Relaxed crystal structures

NiNbSbO6 (P-421m), relaxed in r2SCAN+U:
{"group": "P-42_1m", "cell": {"a": 4.703, "c": 9.203}, "sites": [["Ni", "2c", 0, 0.5, 0.7507], ["Nb", "2c", 0, 0.5, 0.0796], ["Sb", "2c", 0, 0.5, 0.4187], ["O", "4e", 0.311, 0.811, 0.749], ["O", "4e", 0.298, 0.798, 0.0733], ["O", "4e", 0.3018, 0.8018, 0.4203]]}

BaLaNiNbO6 (P21/m), relaxed in r2SCAN+U:
{"group": "P2_1/m", "cell": {"a": 5.822, "b": 8.04, "c": 5.639, "beta": 89.8}, "sites": [["Ba", "2e", 0.0088, 0.25, -0.0086], ["La", "2e", 0.5377, 0.25, 0.4975], ["Nb", "2b", 0.5, 0, 0], ["Ni", "2c", 0, 0, 0.5], ["O", "2e", 0.5389, 0.25, 0.038], ["O", "2e", 0.9228, 0.25, 0.4778], ["O", "4f", 0.2912, 0.0374, 0.7305], ["O", "4f", 0.7501, -0.0064, 0.7699]]}

Sm2NiTiO6 (P21/c), relaxed in r2SCAN+U:
{"group": "P2_1/c", "cell": {"a": 7.744, "b": 5.358, "c": 5.624, "beta": 90.94}, "sites": [["Sm", "4e", 0.2726, 0.981, 0.0657], ["Ti", "2c", 0, 0, 0.5], ["Ni", "2d", 0.5, 0, 0.5], ["O", "4e", 0.2358, 0.098, 0.4761], ["O", "4e", 0.0575, 0.7083, 0.2913], ["O", "4e", 0.4553, 0.6927, 0.3036]]}

La4Ni2ZrTiO12 (P-1), relaxed in r2SCAN+U:
{"group": "P-1", "cell": {"a": 8.045, "b": 5.568, "c": 5.677, "alpha": 90.04, "beta": 90.73, "gamma": 89.93}, "sites": [["La", "2i", 0.2756, 0.9897, 0.0473], ["La", "2i", 0.7249, 0.4887, 0.4563], ["Ti", "1b", 0, 0, 0.5], ["Zr", "1c", 0, 0.5, 0], ["Ni", "1f", 0.5, 0, 0.5], ["Ni", "1e", 0.5, 0.5, 0], ["O", "2i", 0.2344, 0.0845, 0.481], ["O", "2i", 0.7521, 0.5828, 0.0177], ["O", "2i", 0.0494, 0.7196, 0.2951], ["O", "2i", 0.9499, 0.2042, 0.2183], ["O", "2i", 0.4609, 0.7042, 0.2977], ["O", "2i", 0.5385, 0.2015, 0.2049]]}

La4Ni2HfTiO12 (P-1), relaxed in r2SCAN+U:
{"group": "P-1", "cell": {"a": 8.029, "b": 7.947, "c": 7.934, "alpha": 89, "beta": 90.47, "gamma": 90.53}, "sites": [["La", "2i", 0.2715, 0.765, 0.7801], ["La", "2i", 0.2787, 0.2686, 0.2745], ["La", "2i", 0.7226, 0.2223, 0.7394], ["La", "2i", 0.7279, 0.7238, 0.2268], ["Ti", "1a", 0, 0, 0], ["Ti", "1c", 0, 0.5, 0], ["Hf", "1b", 0, 0, 0.5], ["Hf", "1g", 0, 0.5, 0.5], ["Ni", "1d", 0.5, 0, 0], ["Ni", "1e", 0.5, 0.5, 0], ["Ni", "1f", 0.5, 0, 0.5], ["Ni", "1h", 0.5, 0.5, 0.5], ["O", "2i", 0.2357, 0.0254, 0.9536], ["O", "2i", 0.2459, 0.5393, 0.4463], ["O", "2i", 0.7546, 0.0613, 0.4696], ["O", "2i", 0.7644, 0.5388, 0.9656], ["O", "2i", 0.0601, 0.2501, 0.5366], ["O", "2i", 0.0387, 0.7504, 0.0363], ["O", "2i", 0.9519, 0.9641, 0.7566], ["O", "2i", 0.9514, 0.4635, 0.2432], ["O", "2i", 0.4534, 0.2496, 0.5483], ["O", "2i", 0.4702, 0.7497, 0.0436], ["O", "2i", 0.5377, 0.9544, 0.7518], ["O", "2i", 0.5391, 0.4531, 0.2488]]}

La2NiTiO6 (P-1), relaxed in r2SCAN+U:
{"group": "P-1", "cell": {"a": 5.603, "b": 7.867, "c": 11.096, "alpha": 89.94, "beta": 89.94, "gamma": 90.21}, "sites": [["La", "2i", 0.0442, 0.2672, 0.4992], ["La", "2i", 0.0317, 0.2532, 0.9933], ["La", "2i", 0.5414, 0.2638, 0.2663], ["La", "2i", 0.5334, 0.2585, 0.7396], ["Ti", "1d", 0.5, 0, 0], ["Ti", "1e", 0.5, 0.5, 0], ["Ni", "1f", 0.5, 0, 0.5], ["Ni", "1h", 0.5, 0.5, 0.5], ["Ti", "2i", 0.004, 0.0055, 0.2555], ["Ni", "2i", 0.0018, 0.4996, 0.2456], ["O", "2i", 0.4915, 0.2482, 0.0392], ["O", "2i", 0.4746, 0.2466, 0.5336], ["O", "2i", 0.9814, 0.2403, 0.2053], ["O", "2i", 0.9858, 0.2385, 0.7206], ["O", "2i", 0.2791, 0.0398, 0.3492], ["O", "2i", 0.2873, 0.0441, 0.8633], ["O", "2i", 0.7945, 0.0444, 0.3849], ["O", "2i", 0.781, 0.0356, 0.8967], ["O", "2i", 0.2909, 0.468, 0.3505], ["O", "2i", 0.3005, 0.4579, 0.8606], ["O", "2i", 0.7961, 0.4615, 0.3932], ["O", "2i", 0.7828, 0.466, 0.9032]]}

La2NiTiO6 (P-1), relaxed in r2SCAN:
{"group": "P-1", "cell": {"a": 5.585, "b": 7.853, "c": 11.069, "alpha": 89.94, "beta": 89.92, "gamma": 90.25}, "sites": [["La", "2i", 0.0437, 0.2677, 0.4991], ["La", "2i", 0.0305, 0.2533, 0.9938], ["La", "2i", 0.5403, 0.2639, 0.2666], ["La", "2i", 0.5324, 0.2589, 0.7389], ["Ti", "1d", 0.5, 0, 0], ["Ti", "1e", 0.5, 0.5, 0], ["Ni", "1f", 0.5, 0, 0.5], ["Ni", "1h", 0.5, 0.5, 0.5], ["Ti", "2i", 0.0037, 0.0048, 0.2562], ["Ni", "2i", 0.0012, 0.5, 0.2453], ["O", "2i", 0.4927, 0.2481, 0.0388], ["O", "2i", 0.4768, 0.2473, 0.5315], ["O", "2i", 0.9829, 0.2409, 0.2074], ["O", "2i", 0.9869, 0.2395, 0.721], ["O", "2i", 0.2793, 0.0379, 0.3502], ["O", "2i", 0.2869, 0.0432, 0.8632], ["O", "2i", 0.7928, 0.0421, 0.3855], ["O", "2i", 0.7811, 0.0349, 0.8964], ["O", "2i", 0.2879, 0.4689, 0.3518], ["O", "2i", 0.299, 0.4584, 0.8609], ["O", "2i", 0.7937, 0.4634, 0.3923], ["O", "2i", 0.7821, 0.4668, 0.9021]]}

La3YNi2Ti2O12 (P-1), relaxed in r2SCAN:
{"group": "P-1", "cell": {"a": 5.576, "b": 7.801, "c": 10.979, "alpha": 89.89, "beta": 89.81, "gamma": 90.29}, "sites": [["La", "2i", 0.0564, 0.2654, 0.4925], ["La", "2i", 0.0325, 0.2542, 0.9972], ["Y", "2i", 0.563, 0.2643, 0.2725], ["La", "2i", 0.5327, 0.2614, 0.74], ["Ti", "1d", 0.5, 0, 0], ["Ti", "1e", 0.5, 0.5, 0], ["Ni", "1f", 0.5, 0, 0.5], ["Ni", "1h", 0.5, 0.5, 0.5], ["Ti", "2i", 0.0071, 0.0038, 0.2548], ["Ni", "2i", 0.0052, 0.5003, 0.2456], ["O", "2i", 0.4897, 0.2475, 0.0514], ["O", "2i", 0.4876, 0.2473, 0.5324], ["O", "2i", 0.959, 0.2412, 0.2077], ["O", "2i", 0.9813, 0.2385, 0.7141], ["O", "2i", 0.2905, 0.0546, 0.3422], ["O", "2i", 0.2856, 0.0505, 0.8644], ["O", "2i", 0.7939, 0.0437, 0.3861], ["O", "2i", 0.7832, 0.04, 0.8969], ["O", "2i", 0.3013, 0.4535, 0.345], ["O", "2i", 0.2968, 0.4561, 0.8613], ["O", "2i", 0.7923, 0.4594, 0.3912], ["O", "2i", 0.781, 0.46, 0.902]]}

La3NdNi2Ti2O12 (P-1), relaxed in r2SCAN:
{"group": "P-1", "cell": {"a": 5.591, "b": 7.833, "c": 11.028, "alpha": 89.89, "beta": 89.81, "gamma": 90.26}, "sites": [["La", "2i", 0.0494, 0.2672, 0.4959], ["La", "2i", 0.0323, 0.2535, 0.9946], ["Nd", "2i", 0.5515, 0.2626, 0.2678], ["La", "2i", 0.5334, 0.2609, 0.7388], ["Ti", "1d", 0.5, 0, 0], ["Ti", "1e", 0.5, 0.5, 0], ["Ni", "1f", 0.5, 0, 0.5], ["Ni", "1h", 0.5, 0.5, 0.5], ["Ti", "2i", 0.0058, 0.0044, 0.2557], ["Ni", "2i", 0.0029, 0.5004, 0.2454], ["O", "2i", 0.4903, 0.2479, 0.0431], ["O", "2i", 0.4805, 0.2472, 0.5314], ["O", "2i", 0.976, 0.2413, 0.2069], ["O", "2i", 0.9856, 0.2389, 0.7185], ["O", "2i", 0.2829, 0.0437, 0.3476], ["O", "2i", 0.2882, 0.0447, 0.8629], ["O", "2i", 0.7933, 0.0437, 0.3856], ["O", "2i", 0.7827, 0.0368, 0.8969], ["O", "2i", 0.2916, 0.464, 0.3499], ["O", "2i", 0.2995, 0.4588, 0.8604], ["O", "2i", 0.7927, 0.4617, 0.3916], ["O", "2i", 0.782, 0.464, 0.9024]]}

La3NdNi2Ti2O12 (P-1), relaxed in r2SCAN+U:
{"group": "P-1", "cell": {"a": 5.607, "b": 7.846, "c": 11.054, "alpha": 89.89, "beta": 89.82, "gamma": 90.23}, "sites": [["La", "2i", 0.0496, 0.2669, 0.4961], ["La", "2i", 0.0334, 0.2535, 0.994], ["Nd", "2i", 0.5523, 0.2628, 0.2676], ["La", "2i", 0.5344, 0.2604, 0.7395], ["Ti", "1d", 0.5, 0, 0], ["Ti", "1e", 0.5, 0.5, 0], ["Ni", "1f", 0.5, 0, 0.5], ["Ni", "1h", 0.5, 0.5, 0.5], ["Ti", "2i", 0.0061, 0.0051, 0.2551], ["Ni", "2i", 0.0033, 0.4998, 0.2457], ["O", "2i", 0.4892, 0.248, 0.0434], ["O", "2i", 0.4778, 0.2465, 0.5335], ["O", "2i", 0.9745, 0.2407, 0.2049], ["O", "2i", 0.9844, 0.238, 0.7182], ["O", "2i", 0.2827, 0.0455, 0.3466], ["O", "2i", 0.2886, 0.0456, 0.8629], ["O", "2i", 0.795, 0.0461, 0.3851], ["O", "2i", 0.7827, 0.0374, 0.8973], ["O", "2i", 0.2938, 0.4632, 0.3489], ["O", "2i", 0.301, 0.4583, 0.8603], ["O", "2i", 0.7947, 0.4598, 0.3923], ["O", "2i", 0.7826, 0.4633, 0.9034]]}
